Relaxed structures from a DFT study of interstitial H in amorphous In-Ga oxide (In:Ga = 1:5)

They can include metastable forms and reference structures, such as a clean host or a free molecule. Learned potentials proposed many of the starting structures, and made any amorphous part.

A periodic cell (Ga60HIn12O108, charge +1), relaxed in HSE06:
181
Lattice="12.9607 0 0 0 12.9607 0 0 0 12.9607" pbc="T T T"
O 4.928 11.819 0.143
O 3.291 4.986 0.244
Ga 5.496 0.968 0.348
O 12.847 2.23 0.259
Ga 11.938 3.861 0.418
O 10.606 9.837 0.55
Ga 4.511 6.3 0.799
Ga 3.11 12.283 0.929
O 5.204 2.897 0.97
O 0.549 4.941 0.973
O 10.803 6.776 0.995
O 7.851 10.785 0.966
Ga 8.607 12.631 1.05
O 7.861 7.314 1.144
Ga 9.332 2.948 1.236
O 3.436 7.74 1.164
Ga 11.572 11.774 1.242
O 7.862 4.045 1.312
O 1.011 7.962 1.327
O 5.553 9.384 1.306
In 12.06 8.554 1.435
O 2.313 2.665 1.582
Ga 6.13 11.201 1.571
O 4.282 0.574 1.739
O 2.643 10.588 1.711
O 6.844 0.059 1.8
Ga 0.55 1.511 1.856
O 1.624 12.931 1.934
O 8.945 1.366 1.975
O 10.716 4.048 1.957
O 5.799 5.682 1.979
O 12.668 10.537 2.043
O 9.939 11.777 2.249
O 12.009 0.403 2.287
Ga 6.166 3.887 2.254
Ga 1.538 4.181 2.288
Ga 4.065 9.536 2.344
In 9.284 9.752 2.298
Ga 10.283 5.823 2.456
Ga 3.738 2.131 2.552
Ga 2.06 7.346 2.731
Ga 1.179 11.316 2.738
Ga 7.256 7.164 2.897
O 2.577 5.528 3.013
O 0.339 2.992 3.106
O 5.005 11.12 3.076
O 10.854 8.502 3.164
Ga 7.516 1.072 3.294
O 7.713 9.01 3.366
O 4.497 3.559 3.536
O 8.752 6.108 3.526
O 6.905 2.823 3.64
O 3.283 8.528 3.641
O 11.547 5.756 3.781
In 10.75 0.086 3.871
O 0.739 7.393 4.029
O 3.412 1.118 4.121
O 5.963 7.226 4.225
Ga 4.601 12.559 4.187
In 11.791 3.673 4.314
O 8.848 0.643 4.46
Ga 3.652 5.014 4.487
Ga 11.716 7.494 4.505
O 0.86 11.375 4.532
O 6.25 0.328 4.674
O 9.845 3.821 5.025
Ga 7.087 9.404 5.06
O 11.379 1.582 5.233
O 10.899 11.381 5.174
Ga 6.003 3.102 5.259
Ga 9.415 5.571 5.251
Ga 4.015 8.256 5.327
Ga 12.467 10.482 5.537
Ga 3.109 2.159 5.612
O 2.52 3.908 5.566
O 5.332 4.87 5.597
O 3.347 6.532 5.603
O 3.806 11.776 5.595
O 5.339 9.449 5.746
O 7.881 10.943 5.653
Ga 6.596 6.577 5.796
Ga 1.279 7.622 5.763
O 12.484 8.666 5.79
In 9.245 1.984 5.999
O 10.577 6.817 5.954
O 7.822 8.013 6.032
O 12.767 3.693 6.198
Ga 7.124 12.565 6.163
In 1.915 12.155 6.265
O 4.79 2.22 6.392
O 7.94 5.469 6.405
O 2.456 8.882 6.406
O 7.363 2.768 6.549
Ga 9.616 11.422 6.564
O 2.014 1.212 6.688
O 0.557 6.299 6.79
Ga 12.032 2.179 6.895
O 8.702 0.06 6.992
Ga 1.295 4.596 6.961
O 0.393 10.921 7.093
Ga 4.43 5.542 7.22
O 5.503 7.027 7.237
O 9.812 9.66 7.277
In 4.599 10.717 7.289
Ga 8.694 8.282 7.582
O 5.975 12.25 7.63
O 10.38 2.439 7.677
Ga 7.489 4.221 7.682
In 11.687 6.956 7.728
Ga 1.642 9.82 7.916
O 12.848 1.014 8.025
O 2.767 11.267 8.04
O 10.932 11.7 8.007
O 2.89 5.17 8.061
Ga 5.025 2.57 8.208
O 5.695 4.319 8.249
Ga 1.619 1.75 8.455
O 0.99 3.56 8.583
O 9.649 7.086 8.616
Ga 10.888 10.024 8.737
O 12.172 8.766 8.757
O 7.437 9.026 8.754
O 3.359 2.484 8.919
Ga 5.916 7.883 8.87
O 4.704 9.335 8.869
O 8.771 4.297 9.005
Ga 11.974 12.735 9.017
O 1.836 8.629 9.276
O 6.104 1.666 9.398
Ga 9.968 2.826 9.41
Ga 6.176 12.767 9.392
O 12.463 6.073 9.458
Ga 2.749 4.144 9.609
O 6.948 6.446 9.683
Ga 8.718 6.014 9.778
O 4.493 6.957 9.849
H 1.085 12.522 9.846
O 1.782 0.685 9.924
Ga 3.491 8.48 10.017
O 0.33 11.749 9.957
Ga 12.733 4.383 10.145
O 7.713 11.942 10.053
O 10.799 0.417 10.237
O 11.579 2.989 10.209
O 8.659 1.856 10.279
Ga 7.866 10.012 10.282
O 9.919 10.335 10.291
O 4.632 12.241 10.333
In 0.217 7.926 10.435
Ga 5.545 5.588 10.652
Ga 9.035 0.068 10.75
O 4.21 4.278 10.808
Ga 3.236 0.42 10.922
Ga 7.026 2.453 10.927
O 1.48 4.296 10.982
O 6.226 9.862 11.248
O 6.753 4.198 11.398
O 9.181 5.846 11.549
O 11.392 7.96 11.555
O 8.461 8.727 11.579
Ga 4.704 10.8 11.552
O 1.716 7.085 11.716
O 3.493 9.375 11.658
Ga 10.171 9.309 11.812
Ga 0.706 11.373 11.769
O 12.07 5.054 11.924
In 11.42 1.24 12.039
O 0.716 9.58 12.031
O 6.85 1.115 12.138
O 3.992 1.621 12.073
O 2.397 12.159 12.142
Ga 10.826 6.341 12.168
O 5.767 6.592 12.351
Ga 4.045 3.423 12.489
Ga 1.557 5.417 12.454
O 9.577 12.876 12.497
O 12.326 12.304 12.617
O 10.322 2.902 12.679
Ga 2.122 8.566 12.845
In 6.817 8.629 12.836
In 7.584 5.534 12.904

A periodic cell (Ga60HIn12O108, charge +1), relaxed in r2SCAN:
181
Lattice="12.9607 0 0 0 12.9607 0 0 0 12.9607" pbc="T T T"
O 4.941 11.829 0.144
O 12.909 2.296 0.243
Ga 5.48 0.967 0.323
O 3.304 5.014 0.252
Ga 11.968 3.909 0.428
O 10.591 9.863 0.521
Ga 4.538 6.317 0.795
O 7.835 10.741 0.907
Ga 3.114 12.292 0.906
O 5.222 2.92 0.987
O 0.569 4.991 0.991
O 10.79 6.779 0.991
Ga 8.602 12.646 0.999
O 7.882 7.359 1.142
Ga 11.54 11.8 1.134
Ga 9.363 2.962 1.226
O 3.443 7.745 1.167
O 7.908 4.095 1.32
O 1.013 7.962 1.307
O 5.551 9.371 1.334
In 12.06 8.58 1.401
O 2.374 2.687 1.534
Ga 6.134 11.195 1.578
O 4.299 0.574 1.749
O 2.62 10.578 1.665
O 6.87 0.017 1.817
Ga 0.558 1.515 1.828
O 8.94 1.38 1.941
O 1.639 12.943 1.928
O 10.745 4.055 1.991
O 5.827 5.725 2.021
O 12.638 10.576 1.989
O 11.993 0.429 2.208
Ga 6.218 3.904 2.249
O 9.921 11.784 2.21
Ga 1.578 4.181 2.265
Ga 4.044 9.562 2.339
In 9.271 9.745 2.285
Ga 10.258 5.843 2.465
Ga 3.766 2.139 2.557
Ga 2.084 7.337 2.697
Ga 1.153 11.32 2.708
Ga 7.214 7.171 2.881
O 2.614 5.525 2.999
O 0.391 2.982 3.093
O 4.981 11.13 3.076
O 10.873 8.523 3.164
Ga 7.531 1.061 3.282
O 7.683 9.007 3.376
O 8.718 6.13 3.549
O 6.946 2.826 3.632
O 4.537 3.55 3.57
O 3.289 8.54 3.644
In 10.765 0.07 3.826
O 11.535 5.782 3.787
O 0.771 7.408 4.011
O 3.397 1.127 4.126
Ga 4.585 12.565 4.191
In 11.797 3.67 4.267
O 5.907 7.224 4.278
O 8.863 0.628 4.442
Ga 3.66 4.995 4.493
Ga 11.763 7.52 4.502
O 0.855 11.334 4.515
O 6.233 0.349 4.683
O 9.851 3.835 5.007
Ga 7.136 9.451 5.09
O 11.399 1.586 5.194
Ga 6 3.079 5.241
Ga 4.289 8.118 5.157
O 10.895 11.383 5.169
Ga 9.461 5.591 5.263
O 3.334 6.537 5.549
Ga 12.458 10.472 5.55
Ga 3.105 2.15 5.637
O 2.52 3.901 5.558
O 5.368 4.872 5.615
O 3.765 11.774 5.592
Ga 1.413 7.587 5.716
O 5.383 9.487 5.725
O 7.92 10.987 5.656
Ga 6.655 6.555 5.825
O 12.561 8.658 5.822
In 9.254 1.986 5.976
O 10.602 6.868 5.955
O 7.854 8.013 6.02
O 12.768 3.719 6.181
Ga 7.091 12.578 6.189
In 1.875 12.168 6.263
O 4.79 2.231 6.416
O 2.65 8.848 6.407
O 7.366 2.761 6.534
O 7.997 5.472 6.453
Ga 9.626 11.475 6.579
O 2.033 1.223 6.741
O 0.647 6.325 6.796
Ga 12.046 2.186 6.863
O 8.669 0.106 7.006
Ga 1.311 4.586 6.958
O 0.296 11.06 7.104
O 5.5 7.033 7.217
Ga 4.502 5.486 7.262
H 2.739 8.552 7.331
O 9.841 9.685 7.282
In 4.482 10.698 7.275
Ga 8.728 8.296 7.58
O 5.92 12.23 7.627
O 10.398 2.465 7.655
Ga 7.52 4.185 7.692
In 11.766 7.058 7.697
O 12.853 1.008 7.983
O 2.941 5.122 8.061
O 2.687 11.387 8.118
O 10.859 11.785 8.052
Ga 5.029 2.545 8.241
O 5.724 4.302 8.288
Ga 1.583 1.715 8.534
O 1.008 3.572 8.589
O 9.696 7.12 8.626
Ga 1.206 10.381 8.587
O 7.428 9.044 8.718
O 12.203 8.874 8.78
O 4.662 9.321 8.834
Ga 10.869 10.103 8.776
Ga 5.916 7.895 8.861
O 3.377 2.396 9.002
O 8.793 4.287 9.019
Ga 12.096 12.697 9.014
O 1.832 8.745 9.24
O 6.168 1.674 9.397
Ga 10.001 2.815 9.399
O 12.505 6.123 9.441
Ga 6.164 12.772 9.382
Ga 2.768 4.105 9.626
O 6.959 6.452 9.662
Ga 8.74 6.027 9.751
O 4.492 6.96 9.841
O 0.176 11.352 9.858
Ga 3.474 8.484 10.033
O 7.717 11.962 10.034
O 1.543 0.842 10.129
Ga 12.767 4.417 10.124
O 10.901 0.414 10.215
O 11.611 3.015 10.211
O 8.729 1.821 10.3
Ga 7.836 10.036 10.254
O 9.877 10.406 10.316
O 4.59 12.309 10.316
In 0.233 7.955 10.457
Ga 5.563 5.574 10.646
Ga 9.14 0.003 10.704
O 4.231 4.263 10.822
Ga 3.131 0.492 10.877
Ga 7.093 2.44 10.942
O 1.502 4.319 10.991
O 6.194 9.9 11.212
O 6.802 4.201 11.385
O 9.213 5.847 11.521
O 8.441 8.7 11.517
Ga 4.668 10.862 11.524
O 11.392 7.99 11.559
O 1.774 7.12 11.693
O 3.508 9.393 11.662
Ga 0.733 11.404 11.669
Ga 10.138 9.319 11.796
O 12.123 5.101 11.915
In 11.522 1.325 11.964
O 0.73 9.601 12.031
O 3.983 1.616 12.085
O 2.438 12.125 12.1
O 6.894 1.129 12.188
Ga 10.842 6.357 12.157
O 5.783 6.598 12.344
Ga 4.018 3.417 12.521
Ga 1.571 5.458 12.452
O 9.639 12.841 12.48
O 12.391 12.356 12.55
O 10.366 2.949 12.674
In 6.828 8.693 12.829
In 7.623 5.568 12.879
Ga 2.136 8.614 12.853

A periodic cell (Ga60HIn12O108, charge +1), relaxed in HSE06:
181
Lattice="12.9607 0 0 0 12.9607 0 0 0 12.9607" pbc="T T T"
O 4.929 11.831 0.149
O 12.862 2.273 0.248
O 3.304 4.992 0.235
Ga 5.47 0.995 0.311
Ga 11.94 3.895 0.403
O 10.601 9.857 0.542
Ga 4.522 6.303 0.798
O 5.228 2.926 0.93
O 7.845 10.772 0.944
Ga 3.107 12.295 0.915
O 0.56 4.971 0.951
O 10.798 6.811 0.995
Ga 8.605 12.652 1.012
O 7.85 7.329 1.135
O 3.434 7.737 1.148
Ga 9.337 2.969 1.22
Ga 11.563 11.798 1.175
O 7.87 4.08 1.323
O 1.011 7.976 1.321
O 5.551 9.389 1.326
In 12.065 8.589 1.428
O 2.312 2.665 1.575
Ga 6.133 11.217 1.57
O 4.287 0.593 1.722
O 2.63 10.598 1.704
O 6.864 0.041 1.815
Ga 0.551 1.528 1.833
O 8.941 1.385 1.944
O 10.716 4.083 1.94
O 1.635 12.951 1.936
O 5.796 5.715 2.024
O 12.656 10.575 2.017
O 12.011 0.417 2.246
Ga 6.162 3.894 2.249
O 9.938 11.795 2.22
Ga 1.542 4.19 2.257
Ga 4.054 9.575 2.345
In 9.278 9.773 2.292
Ga 10.271 5.85 2.452
Ga 3.721 2.117 2.56
Ga 2.077 7.346 2.706
Ga 1.163 11.338 2.728
Ga 7.241 7.169 2.885
O 2.569 5.53 3.004
O 0.339 3.011 3.082
O 4.993 11.143 3.071
O 10.869 8.541 3.17
Ga 7.534 1.065 3.284
O 7.716 9.002 3.378
O 4.497 3.561 3.481
O 8.743 6.136 3.544
O 6.899 2.807 3.631
O 3.319 8.513 3.631
In 10.767 0.091 3.842
O 11.535 5.788 3.782
O 0.763 7.435 4.019
O 3.43 1.114 4.14
Ga 4.615 12.557 4.211
In 11.806 3.689 4.298
O 5.953 7.225 4.278
O 8.878 0.66 4.44
Ga 3.669 4.969 4.451
Ga 11.74 7.53 4.498
O 0.876 11.357 4.532
O 6.264 0.32 4.697
O 9.867 3.837 5.006
Ga 4.304 8.086 5.145
Ga 7.15 9.433 5.09
O 11.407 1.594 5.213
O 10.908 11.407 5.181
Ga 6.057 3.068 5.277
Ga 9.476 5.591 5.254
Ga 3.132 2.144 5.648
O 2.549 3.892 5.559
O 5.416 4.835 5.567
O 3.444 6.474 5.56
Ga 12.473 10.52 5.561
O 3.788 11.756 5.596
Ga 1.297 7.684 5.743
O 5.391 9.462 5.715
O 7.932 10.969 5.663
Ga 6.679 6.547 5.825
O 12.541 8.702 5.799
In 9.279 1.984 5.986
O 10.626 6.854 5.959
O 7.868 8.012 6.039
O 12.787 3.724 6.183
Ga 7.115 12.557 6.2
In 1.913 12.166 6.271
O 4.82 2.214 6.409
O 8.017 5.463 6.439
O 2.656 8.796 6.386
O 7.408 2.757 6.555
Ga 9.642 11.465 6.59
O 2.046 1.214 6.734
O 0.63 6.348 6.792
Ga 12.059 2.198 6.876
Ga 1.324 4.612 6.949
O 8.695 0.093 6.996
O 0.345 11.055 7.108
Ga 4.471 5.498 7.163
O 5.531 7.006 7.218
H 2.753 8.515 7.309
O 9.827 9.691 7.311
In 4.516 10.688 7.266
Ga 8.716 8.305 7.606
O 5.945 12.207 7.636
O 10.409 2.481 7.656
Ga 7.52 4.202 7.693
In 11.735 7.024 7.728
O 12.86 1.017 7.991
O 2.938 5.153 8.038
O 10.902 11.764 8.049
O 2.728 11.378 8.107
Ga 5.036 2.562 8.233
O 5.719 4.308 8.236
Ga 1.598 1.729 8.522
O 1.012 3.582 8.572
O 9.674 7.1 8.624
Ga 1.245 10.414 8.608
O 12.177 8.838 8.781
O 7.423 9.028 8.753
O 4.662 9.306 8.805
Ga 10.874 10.094 8.791
Ga 5.909 7.877 8.855
O 3.375 2.442 8.955
O 8.786 4.291 9.026
Ga 12.102 12.707 9.024
O 1.825 8.766 9.25
O 6.15 1.665 9.392
Ga 9.996 2.824 9.397
O 12.504 6.116 9.445
Ga 6.154 12.765 9.391
Ga 2.758 4.131 9.591
O 6.952 6.442 9.667
Ga 8.728 6.02 9.77
O 4.494 6.986 9.861
O 0.191 11.363 9.867
Ga 3.476 8.506 10.021
O 7.709 11.955 10.045
O 1.582 0.832 10.094
Ga 12.754 4.413 10.129
O 10.896 0.399 10.227
O 11.601 3.015 10.203
O 8.718 1.819 10.275
Ga 7.83 10.033 10.279
O 9.876 10.39 10.322
O 4.59 12.293 10.329
In 0.223 7.955 10.451
Ga 5.555 5.589 10.642
Ga 9.122 0.012 10.702
O 4.222 4.287 10.789
Ga 3.131 0.471 10.89
Ga 7.086 2.434 10.927
O 1.494 4.331 10.966
O 6.187 9.886 11.232
O 6.782 4.19 11.377
O 9.187 5.869 11.543
O 11.375 7.99 11.539
Ga 4.673 10.854 11.544
O 8.435 8.736 11.565
O 1.742 7.111 11.695
O 3.492 9.402 11.653
Ga 0.721 11.394 11.687
Ga 10.142 9.327 11.814
O 12.071 5.089 11.906
In 11.474 1.291 11.993
O 0.729 9.594 12.033
O 3.978 1.627 12.061
O 2.414 12.134 12.119
O 6.873 1.123 12.162
Ga 10.827 6.371 12.168
O 5.775 6.582 12.35
Ga 1.582 5.441 12.438
Ga 4.057 3.43 12.467
O 9.613 12.858 12.475
O 12.37 12.335 12.568
O 10.335 2.921 12.668
Ga 2.127 8.591 12.844
In 6.804 8.661 12.834
In 7.596 5.54 12.884

A periodic cell (Ga60HIn12O108, charge +1), relaxed in r2SCAN:
181
Lattice="12.9607 0 0 0 12.9607 0 0 0 12.9607" pbc="T T T"
O 12.936 2.297 0.21
O 4.939 11.85 0.178
O 3.285 5.083 0.252
Ga 5.499 0.956 0.361
Ga 11.98 3.909 0.398
O 10.6 9.877 0.509
Ga 4.54 6.346 0.781
O 0.574 4.996 0.948
O 7.847 10.766 0.881
Ga 3.11 12.315 0.923
O 5.253 2.871 1.003
O 10.809 6.791 0.992
Ga 8.597 12.654 0.979
O 7.879 7.369 1.118
O 3.449 7.782 1.135
Ga 11.512 11.787 1.095
Ga 9.389 2.953 1.24
O 7.931 4.073 1.345
O 1.01 7.908 1.323
O 5.545 9.394 1.258
O 2.535 2.798 1.368
In 12.073 8.593 1.405
Ga 6.161 11.184 1.584
O 2.627 10.611 1.711
O 6.865 0.027 1.818
O 4.305 0.549 1.829
Ga 0.475 1.488 1.802
O 1.624 0.025 1.915
O 8.945 1.369 1.941
O 5.853 5.692 1.933
O 10.793 4.037 1.992
O 12.647 10.596 1.962
O 11.943 0.431 2.174
Ga 1.627 4.195 2.187
O 9.917 11.782 2.206
Ga 6.22 3.89 2.259
Ga 4.064 9.543 2.319
In 9.282 9.751 2.272
Ga 10.337 5.836 2.475
Ga 3.779 2.162 2.556
Ga 1.139 11.352 2.712
Ga 2.055 7.348 2.767
Ga 7.277 7.169 2.876
O 0.489 2.956 3.036
O 2.576 5.541 3.025
O 5.027 11.089 3.082
O 10.905 8.527 3.171
Ga 7.532 1.055 3.29
O 7.703 9.021 3.348
O 4.539 3.593 3.529
O 8.796 6.129 3.534
O 3.354 8.473 3.593
O 6.942 2.814 3.65
O 11.679 5.784 3.729
In 10.755 0.072 3.819
O 3.374 1.182 4.122
O 0.809 7.539 4.122
Ga 4.57 12.591 4.108
In 11.866 3.678 4.243
O 5.979 7.185 4.22
O 8.873 0.645 4.448
Ga 3.685 5.008 4.475
Ga 11.82 7.516 4.503
O 0.782 11.42 4.507
O 6.219 0.339 4.671
O 9.902 3.834 4.993
Ga 7.133 9.42 5.062
O 11.45 1.597 5.16
O 10.853 11.4 5.177
Ga 6.037 3.065 5.276
Ga 9.457 5.574 5.27
Ga 4.119 8.191 5.257
O 3.717 11.796 5.494
O 2.558 3.933 5.587
O 5.428 4.837 5.618
O 3.464 6.471 5.622
Ga 12.424 10.533 5.571
O 7.893 10.977 5.624
Ga 3.115 2.18 5.651
O 5.397 9.445 5.717
Ga 6.643 6.538 5.79
O 10.643 6.828 5.92
Ga 1.348 7.855 5.89
O 12.497 8.725 5.876
In 9.264 1.989 5.978
O 7.864 7.999 6.005
O 12.805 3.739 6.168
In 1.861 12.215 6.239
Ga 7.029 12.534 6.192
O 2.737 8.952 6.34
O 4.806 2.209 6.425
O 8.006 5.476 6.461
O 7.392 2.762 6.563
Ga 9.572 11.476 6.577
O 2.033 1.254 6.747
Ga 12.08 2.195 6.84
O 0.656 6.399 6.809
O 8.608 0.094 7.007
Ga 1.325 4.651 6.968
In 4.345 10.603 7.133
O 0.325 11.076 7.111
Ga 4.434 5.524 7.178
O 5.541 7.006 7.242
O 9.753 9.703 7.319
O 10.428 2.44 7.64
Ga 8.681 8.28 7.587
O 5.858 12.111 7.615
Ga 7.495 4.204 7.707
In 11.735 7.03 7.701
O 12.861 1.003 7.974
O 10.87 11.772 8.017
O 2.938 5.126 8.101
O 2.717 11.431 8.109
Ga 5.023 2.551 8.25
O 5.7 4.305 8.308
Ga 1.574 1.73 8.546
O 0.99 3.584 8.59
O 9.661 7.1 8.619
Ga 1.275 10.379 8.566
O 12.154 8.851 8.771
O 7.369 8.987 8.751
Ga 10.849 10.1 8.76
Ga 5.943 7.738 8.892
O 4.67 9.313 8.934
O 3.37 2.389 9.012
O 8.808 4.263 9.009
Ga 12.115 12.668 8.989
O 1.803 8.764 9.305
Ga 6.12 12.735 9.344
O 6.148 1.635 9.393
Ga 10.001 2.783 9.381
O 12.48 6.12 9.448
H 5.223 9.799 9.587
Ga 2.785 4.095 9.656
O 6.962 6.363 9.704
Ga 8.755 5.982 9.766
O 0.206 11.33 9.845
O 4.492 6.908 9.86
O 7.7 11.956 10.007
O 1.532 0.851 10.147
Ga 12.763 4.408 10.105
O 10.91 0.385 10.188
O 11.605 2.999 10.211
Ga 3.347 8.296 10.156
Ga 7.825 10.056 10.235
O 8.729 1.792 10.289
O 9.864 10.421 10.308
O 4.565 12.288 10.322
In 0.178 7.976 10.453
Ga 5.556 5.452 10.67
Ga 9.147 12.937 10.686
Ga 3.126 0.491 10.881
Ga 7.084 2.388 10.949
O 4.197 4.19 10.915
O 1.488 4.336 10.99
O 6.096 9.914 11.107
O 6.83 4.154 11.391
O 9.188 5.859 11.546
O 11.341 7.994 11.539
O 8.398 8.756 11.514
O 1.825 7.159 11.625
Ga 4.582 10.893 11.598
O 3.491 9.372 11.68
Ga 0.733 11.382 11.664
Ga 10.112 9.338 11.794
In 11.535 1.326 11.924
O 12.1 5.108 11.895
O 3.961 1.556 12.145
O 0.694 9.587 12.086
O 2.462 12.071 12.098
O 6.901 1.079 12.195
Ga 10.822 6.359 12.166
O 5.781 6.599 12.311
Ga 1.583 5.499 12.423
O 12.408 12.364 12.538
O 9.656 12.822 12.466
O 10.381 2.932 12.68
Ga 3.859 3.349 12.686
In 6.77 8.649 12.77
In 7.595 5.542 12.914
Ga 2.124 8.615 12.887

A periodic cell (Ga60HIn12O108, charge +1), relaxed in HSE06:
181
Lattice="12.9607 0 0 0 12.9607 0 0 0 12.9607" pbc="T T T"
O 12.872 2.273 0.229
O 3.278 4.978 0.229
O 4.938 11.853 0.17
Ga 5.489 0.97 0.357
Ga 11.944 3.892 0.384
O 10.608 9.851 0.541
Ga 4.499 6.283 0.777
O 5.204 2.878 0.949
O 0.556 4.974 0.93
Ga 3.106 12.301 0.93
O 10.816 6.831 0.997
O 7.887 10.839 0.956
Ga 8.624 12.672 1.004
O 7.824 7.322 1.102
O 3.455 7.747 1.101
Ga 9.357 2.962 1.228
O 5.564 9.424 1.234
Ga 11.6 11.83 1.179
O 7.866 4.026 1.329
O 1.017 7.929 1.342
In 12.084 8.601 1.434
O 2.326 2.68 1.54
Ga 6.176 11.22 1.57
O 2.653 10.605 1.729
O 6.854 0.082 1.805
O 4.286 0.566 1.786
Ga 0.559 1.542 1.822
O 10.738 4.084 1.932
O 5.801 5.65 1.909
O 1.63 12.954 1.923
O 8.966 1.375 1.957
O 12.686 10.584 1.99
O 12.026 0.442 2.246
Ga 6.152 3.866 2.25
Ga 1.543 4.202 2.239
O 9.983 11.814 2.218
Ga 4.095 9.553 2.309
In 9.323 9.807 2.296
Ga 10.359 5.856 2.466
Ga 3.717 2.133 2.557
Ga 1.176 11.343 2.742
Ga 2.057 7.356 2.771
Ga 7.338 7.197 2.883
O 2.547 5.541 3.01
O 0.364 3.014 3.078
O 5.046 11.106 3.067
O 10.922 8.548 3.19
Ga 7.537 1.061 3.295
O 7.763 9.032 3.354
O 4.491 3.584 3.468
O 8.828 6.147 3.529
O 6.89 2.795 3.643
O 3.389 8.46 3.563
O 11.672 5.793 3.742
In 10.781 0.11 3.844
O 3.417 1.149 4.14
O 0.815 7.543 4.127
Ga 4.605 12.573 4.14
O 6.036 7.187 4.195
In 11.835 3.705 4.306
O 8.888 0.666 4.445
Ga 3.673 4.985 4.441
Ga 11.823 7.527 4.513
O 0.82 11.402 4.531
O 6.252 0.306 4.688
O 9.886 3.848 5.007
Ga 7.155 9.41 5.062
O 11.423 1.61 5.211
Ga 4.114 8.19 5.242
O 10.881 11.427 5.192
Ga 6.065 3.062 5.293
Ga 9.467 5.595 5.267
O 3.736 11.768 5.503
O 2.559 3.915 5.571
O 5.434 4.822 5.578
O 3.501 6.454 5.579
Ga 12.443 10.548 5.585
O 7.917 10.957 5.641
Ga 3.129 2.165 5.653
O 5.409 9.427 5.704
Ga 6.653 6.542 5.774
O 10.663 6.828 5.935
Ga 1.334 7.867 5.891
O 12.506 8.74 5.873
In 9.273 1.982 5.991
O 7.871 8 6.025
O 12.792 3.75 6.2
In 1.89 12.194 6.25
Ga 7.058 12.511 6.205
O 2.746 8.927 6.326
O 4.821 2.209 6.416
O 8.007 5.477 6.439
O 7.414 2.766 6.568
Ga 9.604 11.471 6.589
O 2.041 1.23 6.736
O 0.653 6.406 6.803
Ga 12.068 2.21 6.876
O 8.634 0.082 7.001
Ga 1.327 4.66 6.951
Ga 4.44 5.516 7.129
In 4.375 10.597 7.127
O 0.347 11.081 7.122
O 5.548 6.995 7.222
O 9.769 9.706 7.338
Ga 8.694 8.289 7.6
O 5.88 12.095 7.622
O 10.411 2.46 7.652
Ga 7.509 4.219 7.696
In 11.742 7.031 7.714
O 12.859 1.016 7.99
O 10.893 11.76 8.041
O 2.94 5.152 8.056
O 2.74 11.397 8.1
Ga 5.029 2.564 8.237
O 5.712 4.309 8.264
Ga 1.589 1.731 8.526
O 1.007 3.589 8.572
O 9.661 7.092 8.619
Ga 1.277 10.395 8.586
O 12.156 8.842 8.783
O 7.385 8.981 8.772
Ga 10.855 10.093 8.788
Ga 5.953 7.744 8.86
O 4.696 9.332 8.921
O 3.368 2.427 8.964
O 8.796 4.279 9.018
Ga 12.117 12.684 9.012
O 1.798 8.773 9.316
O 6.131 1.628 9.378
Ga 9.992 2.805 9.389
O 12.488 6.121 9.444
Ga 6.112 12.728 9.351
Ga 2.745 4.113 9.592
H 5.251 9.794 9.587
O 6.966 6.371 9.685
Ga 8.758 5.992 9.78
O 4.505 6.948 9.841
O 0.212 11.343 9.862
O 7.693 11.953 10.022
O 1.566 0.834 10.106
Ga 12.742 4.416 10.116
Ga 3.37 8.343 10.116
O 10.901 0.388 10.207
O 11.593 3.013 10.2
O 8.71 1.803 10.261
Ga 7.829 10.054 10.261
O 9.854 10.389 10.323
O 4.563 12.272 10.329
In 0.175 7.964 10.463
Ga 5.563 5.492 10.632
Ga 9.124 0.001 10.684
O 4.197 4.243 10.814
Ga 3.12 0.463 10.887
Ga 7.071 2.389 10.922
O 1.478 4.334 10.961
O 6.085 9.893 11.102
O 6.777 4.146 11.387
O 11.314 7.986 11.51
O 9.155 5.875 11.568
O 1.784 7.12 11.65
O 8.373 8.796 11.579
Ga 4.59 10.881 11.606
O 3.485 9.368 11.668
Ga 0.722 11.365 11.685
Ga 10.105 9.333 11.83
O 12.055 5.1 11.895
In 11.481 1.291 11.97
O 3.948 1.581 12.101
O 0.703 9.568 12.079
O 2.447 12.073 12.111
O 6.86 1.094 12.162
Ga 10.802 6.37 12.181
O 5.751 6.57 12.301
Ga 1.578 5.448 12.421
Ga 4.003 3.383 12.504
O 9.623 12.873 12.457
O 12.389 12.339 12.556
O 10.341 2.914 12.665
In 6.706 8.573 12.747
In 7.556 5.504 12.924
Ga 2.121 8.572 12.873
